Relaxed crystal structures

Ba2Ti5O9 (Pmm2), relaxed in r2SCAN+U:
{"group": "Pmm2", "cell": {"a": 4.041, "b": 12.231, "c": 4.023}, "sites": [["Ba", "2g", 0, 0.3349, 0], ["Ti", "1a", 0, 0, 0.4984], ["Ti", "1c", 0.5, 0, 0.9988], ["Ti", "1d", 0.5, 0.5, 0.4855], ["Ti", "2h", 0.5, 0.1779, 0.4997], ["O", "1a", 0, 0, 0.9997], ["O", "1b", 0, 0.5, 0.511], ["O", "1d", 0.5, 0.5, 0.0204], ["O", "2g", 0, 0.1681, 0.5046], ["O", "2h", 0.5, 0.1683, 0.0076], ["O", "2h", 0.5, 0.3379, 0.5106]]}

TiVO4 (C2221), relaxed in r2SCANh:
{"group": "C222_1", "cell": {"a": 5.281, "b": 9.542, "c": 5.293}, "sites": [["Ti", "4a", 0.2402, 0, 0], ["V", "4b", 0, 0.2551, 0.25], ["O", "4b", 0, 0.0379, 0.25], ["O", "4b", 0, 0.4497, 0.25], ["O", "8c", 0.248, 0.2106, 0.0147]]}

Ba5Ti4MoO15 (Cmmm), relaxed in r2SCAN+U:
{"group": "Cmmm", "cell": {"a": 5.691, "b": 28.462, "c": 3.991}, "sites": [["Ba", "2a", 0, 0, 0], ["Ba", "4i", 0, 0.2003, 0], ["Ba", "4i", 0, 0.3979, 0], ["Ti", "4j", 0, 0.1006, 0.5], ["Ti", "4j", 0, 0.2996, 0.5], ["Mo", "2c", 0.5, 0, 0.5], ["O", "2b", 0.5, 0, 0], ["O", "4f", 0.25, 0.25, 0.5], ["O", "4i", 0, 0.1008, 0], ["O", "4i", 0, 0.2997, 0], ["O", "8q", 0.2448, 0.0515, 0.5], ["O", "8q", 0.2489, 0.3492, 0.5]]}
